Relaxed structures: P42/mnm MgF2(101) on R3m GeTe(11-20)

4 cells of MgF2(101) on 4 of GeTe(11-20), with [11-1] along [1-100]; the film is strained by +2.1% and +0.7% in the plane and −1.0% along its normal. The learned potential PET-MAD placed the film on the substrate, for up to three pairs of terminations. DFT then relaxed up to 6 Å on each side of the interface, with the rest of the substrate held and the rest of the film rigid, and the same atoms of each slab alone.

The interface (128 F, 44 Ge, 64 Mg and 44 Te atoms), relaxed in r2SCAN+rVV10:
280
Lattice="-4.0385 6.0019 0 -13.2395 -6.0019 0 0 0 56" pbc="T T F"
Te -13.454 -3.241 6.731
Te -9.135 -3.241 6.731
Te -8.854 2.761 6.731
Te -4.534 2.761 6.731
Ge -13.258 0.068 7.001
Ge -8.939 0.068 7.001
Ge -4.619 0.068 7.001
Ge -0.3 0.068 7.001
Ge -11.16 -3.065 8.612
Ge -6.84 -3.065 8.612
Ge -6.559 2.937 8.612
Ge -2.24 2.937 8.612
Te -15.475 -0.219 8.805
Te -11.156 -0.219 8.805
Te -6.836 -0.219 8.805
Te -2.517 -0.219 8.805
Te -13.417 -3.207 10.998
Te -9.098 -3.207 10.998
Te -8.817 2.795 10.998
Te -4.497 2.795 10.998
Ge -13.045 0.078 11.077
Ge -8.726 0.078 11.077
Ge -4.406 0.078 11.077
Ge -0.087 0.078 11.077
Ge -10.958 -3.014 13.061
Te -15.426 -0.207 13.061
Te -11.106 -0.207 13.061
Te -6.787 -0.207 13.061
Te -2.467 -0.207 13.061
Ge -10.677 2.988 13.061
Ge -6.358 2.988 13.061
Ge -2.038 2.988 13.061
Te -13.407 -3.208 15.15
Te -9.087 -3.208 15.15
Ge -12.977 -0.013 15.15
Ge -8.658 -0.013 15.15
Ge -4.338 -0.013 15.15
Te -8.806 2.794 15.15
Te -4.487 2.794 15.15
Ge -4.057 5.989 15.15
Ge -10.958 -3.014 17.238
Te -15.426 -0.207 17.238
Te -11.106 -0.207 17.238
Te -6.787 -0.207 17.238
Te -2.467 -0.207 17.238
Ge -10.677 2.988 17.238
Ge -6.358 2.988 17.238
Ge -2.038 2.988 17.238
Te -13.407 -3.208 19.326
Te -9.087 -3.208 19.326
Ge -12.977 -0.013 19.326
Ge -8.658 -0.013 19.326
Ge -4.338 -0.013 19.326
Te -8.806 2.794 19.326
Te -4.487 2.794 19.326
Ge -4.057 5.989 19.326
Ge -10.958 -3.014 21.415
Te -15.426 -0.207 21.415
Te -11.106 -0.207 21.415
Te -6.787 -0.207 21.415
Te -2.467 -0.207 21.415
Ge -10.677 2.988 21.415
Ge -6.358 2.988 21.415
Ge -2.038 2.988 21.415
Ge -13.066 0.094 23.376
Ge -8.745 0.067 23.382
Ge -4.421 0.06 23.381
Ge -0.112 0.09 23.381
Te -13.416 -3.196 23.465
Te -9.106 -3.199 23.488
Te -8.848 2.783 23.502
Te -4.521 2.783 23.48
Te -15.549 -0.18 25.643
Te -6.86 -0.226 25.615
Te -2.485 -0.228 25.641
Te -11.23 -0.187 25.66
Ge -6.526 2.893 25.721
Ge -2.256 2.955 25.724
Ge -6.842 -3.092 25.826
Ge -11.202 -3.037 25.811
Ge -8.982 0.033 27.437
Ge -4.633 0.039 27.406
Ge -13.331 0.132 27.502
Ge -0.313 0.158 27.485
Te -4.523 2.715 27.549
Te -13.483 -3.153 27.592
Te -9.157 -3.188 27.715
Te -8.896 2.701 27.727
F -11.055 -4.644 30.23
F -7.171 -1.127 30.17
F -9.737 -0.049 30.245
F -12.507 0.247 30.185
F -4.403 -1.374 30.322
F -3.128 3.026 30.332
F -13.897 -4.352 30.41
F -5.971 3.311 30.352
Mg -9.325 -4.157 30.912
Mg -5.938 -2.387 30.918
Mg -14.637 -2.692 31.029
Mg -11.265 -0.952 30.995
Mg -8.028 0.38 30.996
Mg -4.67 2.11 31.034
Mg -12.554 -5.506 31.058
Mg -2.697 -1.106 31.08
F -9.985 -2.39 31.64
F -12.762 -2.137 31.634
F -8.674 2.165 31.627
F -11.484 2.407 31.588
F -15.263 -0.895 31.691
F -3.321 0.688 31.684
F -6.154 0.905 31.665
F -4.845 5.346 31.713
F -13.425 1.045 32.724
F -12.189 -4.712 32.802
F -14.728 -3.426 32.84
F -5.628 -1.711 32.758
F -8.119 -0.447 32.763
F -10.919 -0.205 32.763
F -4.324 2.796 32.833
F -6.842 4.089 32.849
Mg -11.625 1.517 33.435
Mg -12.904 -3.002 33.478
Mg -9.615 -1.536 33.462
Mg -14.918 -0.033 33.477
Mg -6.302 0.003 33.468
Mg -3.001 1.483 33.497
Mg -8.349 2.979 33.466
Mg -5.011 4.504 33.514
F -8.303 -2.821 34.211
F -11.11 -2.578 34.22
F -13.608 -1.315 34.222
F -16.436 -1.074 34.233
F -1.683 0.189 34.235
F -4.5 0.413 34.221
F -7.026 1.682 34.219
F -9.832 1.916 34.208
F -6.483 -0.896 35.246
F -9.293 -0.664 35.239
F -11.809 0.609 35.231
F -14.609 0.845 35.24
F -13.095 -3.896 35.255
F -2.682 2.336 35.267
F -5.192 3.612 35.274
F -8.021 3.83 35.256
Mg -11.294 -3.467 35.995
Mg -7.984 -1.966 35.995
Mg -13.313 -0.466 35.995
Mg -4.675 -0.466 35.995
Mg -10.004 1.035 35.995
Mg -1.365 1.035 35.995
Mg -6.694 2.535 35.995
Mg -3.384 4.036 35.995
F -9.501 -3.006 36.747
F -12.034 -1.79 36.748
F -14.83 -1.506 36.747
F -2.881 -0.005 36.747
F -5.415 1.211 36.748
F -8.21 1.495 36.747
F -10.744 2.712 36.748
F -4.124 5.713 36.748
F -11.471 -4.383 37.743
F -14.267 -4.098 37.743
F -4.851 -1.382 37.743
F -7.647 -1.097 37.743
F -10.181 0.119 37.743
F -12.976 0.403 37.743
F -3.561 3.12 37.743
F -6.356 3.405 37.743
Mg -12.987 -5.422 38.496
Mg -9.677 -3.922 38.496
Mg -15.007 -2.422 38.496
Mg -6.367 -2.421 38.496
Mg -11.697 -0.921 38.496
Mg -3.058 -0.921 38.496
Mg -8.387 0.579 38.496
Mg -5.077 2.08 38.496
F -7.884 -3.461 39.248
F -10.418 -2.245 39.249
F -13.213 -1.961 39.248
F -15.747 -0.745 39.249
F -1.264 -0.46 39.248
F -3.798 0.756 39.249
F -6.593 1.04 39.248
F -9.127 2.256 39.249
F -12.65 -4.553 40.244
F -6.03 -1.552 40.244
F -8.564 -0.337 40.244
F -11.36 -0.052 40.244
F -13.893 1.164 40.244
F -1.944 2.664 40.244
F -4.74 2.949 40.244
F -7.273 4.165 40.244
Mg -13.39 -2.877 40.997
Mg -10.08 -1.376 40.997
Mg -15.409 0.124 40.997
Mg -6.77 0.124 40.997
Mg -12.099 1.625 40.997
Mg -3.46 1.625 40.997
Mg -8.789 3.125 40.997
Mg -5.48 4.626 40.997
F -8.801 -2.7 41.75
F -11.596 -2.416 41.749
F -14.13 -1.2 41.75
F -2.181 0.301 41.75
F -4.976 0.585 41.749
F -7.51 1.801 41.75
F -10.306 2.085 41.749
F -3.686 5.086 41.749
F -13.567 -3.793 42.745
F -6.947 -0.792 42.745
F -9.743 -0.507 42.745
F -12.276 0.709 42.745
F -15.072 0.994 42.745
F -3.123 2.494 42.745
F -5.656 3.71 42.745
F -8.452 3.995 42.745
Mg -11.773 -3.332 43.498
Mg -8.463 -1.831 43.498
Mg -13.792 -0.331 43.498
Mg -5.153 -0.331 43.498
Mg -10.482 1.17 43.498
Mg -1.843 1.17 43.498
Mg -7.172 2.67 43.498
Mg -3.863 4.17 43.498
F -7.184 -3.155 44.251
F -9.979 -2.871 44.25
F -12.513 -1.655 44.251
F -15.309 -1.371 44.25
F -0.564 -0.155 44.251
F -3.36 0.13 44.25
F -5.894 1.346 44.251
F -8.689 1.63 44.25
F -11.955 -4.229 45.265
F -5.335 -1.228 45.265
F -8.145 -0.97 45.264
F -10.664 0.273 45.265
F -13.474 0.53 45.264
F -1.525 2.031 45.264
F -4.045 3.274 45.265
F -6.854 3.531 45.264
Mg -13.46 -5.264 46.012
Mg -10.161 -3.803 46.013
Mg -15.49 -2.303 46.013
Mg -6.84 -2.263 46.012
Mg -12.169 -0.763 46.012
Mg -3.541 -0.802 46.013
Mg -8.871 0.698 46.013
Mg -5.55 2.238 46.012
F -8.358 -3.328 46.706
F -10.883 -2.103 46.706
F -13.687 -1.827 46.706
F -16.212 -0.602 46.706
F -1.738 -0.327 46.706
F -4.263 0.898 46.706
F -7.067 1.174 46.706
F -9.592 2.399 46.706
F -13.111 -4.426 47.837
F -6.491 -1.425 47.837
F -9.017 -0.197 47.837
F -11.82 0.076 47.837
F -14.347 1.303 47.837
F -2.398 2.804 47.837
F -5.2 3.077 47.837
F -7.727 4.304 47.837
Mg -13.762 -2.626 48.482
Mg -10.527 -1.383 48.484
Mg -15.856 0.117 48.484
Mg -7.142 0.375 48.482
Mg -3.907 1.618 48.484
Mg -12.471 1.875 48.482
Mg -9.236 3.118 48.484
Mg -5.852 4.876 48.482
F -12.063 -2.253 49.245
F -5.444 0.748 49.245
F -10.773 2.248 49.245
F -4.153 5.249 49.245
F -9.285 -2.59 49.254
F -14.614 -1.09 49.254
F -2.665 0.411 49.254
F -7.994 1.911 49.254

The strained slab of P42/mnm MgF2(101) alone (128 F and 64 Mg atoms), relaxed in r2SCAN+rVV10:
192
Lattice="-4.0385 6.0019 0 -13.2395 -6.0019 0 0 0 33.6" pbc="T T F"
F -11.027 -4.537 7.309
F -13.811 -4.208 7.299
F -4.408 -1.536 7.308
F -7.191 -1.207 7.299
F -9.737 -0.035 7.308
F -12.52 0.293 7.299
F -3.117 2.966 7.309
F -5.9 3.294 7.299
Mg -12.562 -5.41 8.056
Mg -9.328 -4.169 8.057
Mg -14.656 -2.668 8.057
Mg -5.942 -2.409 8.056
Mg -2.708 -1.167 8.057
Mg -11.271 -0.908 8.056
Mg -8.037 0.333 8.057
Mg -4.651 2.093 8.056
F -9.973 -2.37 8.704
F -12.776 -2.099 8.703
F -15.3 -0.868 8.704
F -3.352 0.632 8.704
F -6.157 0.902 8.703
F -8.681 2.133 8.704
F -11.485 2.402 8.703
F -4.866 5.402 8.703
F -12.209 -4.698 9.839
F -14.73 -3.454 9.841
F -5.59 -1.697 9.839
F -8.111 -0.453 9.841
F -10.919 -0.197 9.839
F -13.44 1.047 9.842
F -4.299 2.804 9.839
F -6.82 4.048 9.841
Mg -12.919 -2.989 10.523
Mg -9.622 -1.534 10.523
Mg -14.952 -0.033 10.524
Mg -6.3 0.012 10.523
Mg -11.629 1.512 10.523
Mg -3.003 1.467 10.523
Mg -8.332 2.968 10.523
Mg -5.009 4.513 10.523
F -8.314 -2.821 11.276
F -11.123 -2.575 11.273
F -13.643 -1.32 11.276
F -16.453 -1.074 11.273
F -1.694 0.18 11.276
F -4.504 0.426 11.273
F -7.023 1.681 11.276
F -9.833 1.927 11.273
F -13.109 -3.894 12.297
F -6.489 -0.893 12.297
F -9.303 -0.66 12.294
F -11.818 0.607 12.297
F -14.632 0.841 12.294
F -2.683 2.341 12.294
F -5.198 3.608 12.297
F -8.012 3.841 12.295
Mg -11.306 -3.464 13.045
Mg -7.996 -1.964 13.045
Mg -13.325 -0.463 13.045
Mg -4.686 -0.463 13.045
Mg -10.015 1.037 13.045
Mg -1.376 1.037 13.045
Mg -6.705 2.538 13.045
Mg -3.396 4.038 13.045
F -9.512 -3.004 13.798
F -12.046 -1.787 13.798
F -14.841 -1.503 13.798
F -2.892 -0.003 13.798
F -5.426 1.214 13.798
F -8.222 1.498 13.798
F -10.755 2.714 13.798
F -4.136 5.715 13.798
F -11.483 -4.38 14.793
F -14.278 -4.095 14.793
F -4.863 -1.379 14.793
F -7.659 -1.094 14.793
F -10.192 0.121 14.793
F -12.988 0.406 14.793
F -3.572 3.122 14.793
F -6.368 3.407 14.793
Mg -12.999 -5.42 15.546
Mg -9.689 -3.92 15.546
Mg -15.018 -2.419 15.546
Mg -6.379 -2.419 15.546
Mg -11.708 -0.918 15.546
Mg -3.069 -0.919 15.546
Mg -8.398 0.582 15.546
Mg -5.088 2.083 15.546
F -7.895 -3.459 16.299
F -10.429 -2.243 16.299
F -13.224 -1.958 16.299
F -15.758 -0.742 16.299
F -1.276 -0.458 16.299
F -3.809 0.758 16.299
F -6.605 1.043 16.299
F -9.139 2.259 16.299
F -12.662 -4.551 17.294
F -6.042 -1.55 17.294
F -8.575 -0.334 17.294
F -11.371 -0.049 17.294
F -13.904 1.166 17.294
F -1.956 2.667 17.294
F -4.751 2.952 17.294
F -7.285 4.167 17.294
Mg -13.401 -2.874 18.047
Mg -10.091 -1.374 18.047
Mg -15.42 0.127 18.047
Mg -6.782 0.127 18.047
Mg -12.111 1.627 18.047
Mg -3.472 1.627 18.047
Mg -8.801 3.128 18.047
Mg -5.491 4.628 18.047
F -8.812 -2.698 18.8
F -11.608 -2.414 18.8
F -14.142 -1.197 18.8
F -2.193 0.303 18.8
F -4.988 0.587 18.8
F -7.522 1.804 18.8
F -10.317 2.088 18.8
F -3.697 5.089 18.8
F -11.045 -5.006 19.795
F -13.578 -3.79 19.795
F -4.425 -2.005 19.795
F -6.958 -0.789 19.795
F -9.754 -0.504 19.795
F -12.288 0.711 19.795
F -3.135 2.497 19.795
F -5.668 3.712 19.795
Mg -11.785 -3.329 20.548
Mg -8.475 -1.829 20.548
Mg -13.804 -0.328 20.548
Mg -5.165 -0.328 20.548
Mg -10.494 1.172 20.548
Mg -1.855 1.172 20.548
Mg -7.184 2.673 20.548
Mg -3.874 4.173 20.548
F -7.196 -3.153 21.301
F -9.991 -2.869 21.301
F -12.525 -1.652 21.301
F -15.32 -1.368 21.301
F -0.576 -0.152 21.301
F -3.371 0.132 21.301
F -5.905 1.348 21.301
F -8.7 1.633 21.301
F -11.966 -4.226 22.315
F -5.347 -1.225 22.315
F -8.156 -0.968 22.315
F -10.676 0.275 22.315
F -13.485 0.533 22.315
F -1.537 2.033 22.315
F -4.056 3.276 22.315
F -6.866 3.534 22.315
Mg -13.471 -5.262 23.063
Mg -10.173 -3.801 23.064
Mg -15.502 -2.3 23.064
Mg -6.852 -2.261 23.063
Mg -12.181 -0.76 23.063
Mg -3.553 -0.8 23.064
Mg -8.882 0.701 23.064
Mg -5.561 2.241 23.063
F -8.369 -3.325 23.756
F -10.894 -2.1 23.756
F -13.698 -1.825 23.756
F -16.223 -0.6 23.756
F -1.749 -0.324 23.756
F -4.274 0.901 23.756
F -7.078 1.176 23.756
F -9.604 2.402 23.756
F -13.122 -4.423 24.888
F -6.502 -1.422 24.888
F -9.029 -0.195 24.888
F -11.831 0.078 24.888
F -14.358 1.306 24.888
F -2.409 2.806 24.888
F -5.212 3.079 24.888
F -7.738 4.307 24.888
Mg -13.773 -2.624 25.532
Mg -10.538 -1.381 25.535
Mg -15.867 0.12 25.535
Mg -7.154 0.377 25.532
Mg -3.919 1.62 25.535
Mg -12.483 1.878 25.532
Mg -9.248 3.121 25.535
Mg -5.863 4.878 25.532
F -9.296 -2.588 26.304
F -12.075 -2.251 26.296
F -14.626 -1.087 26.304
F -2.677 0.413 26.304
F -5.455 0.75 26.296
F -8.006 1.914 26.304
F -10.784 2.251 26.296
F -4.165 5.251 26.296
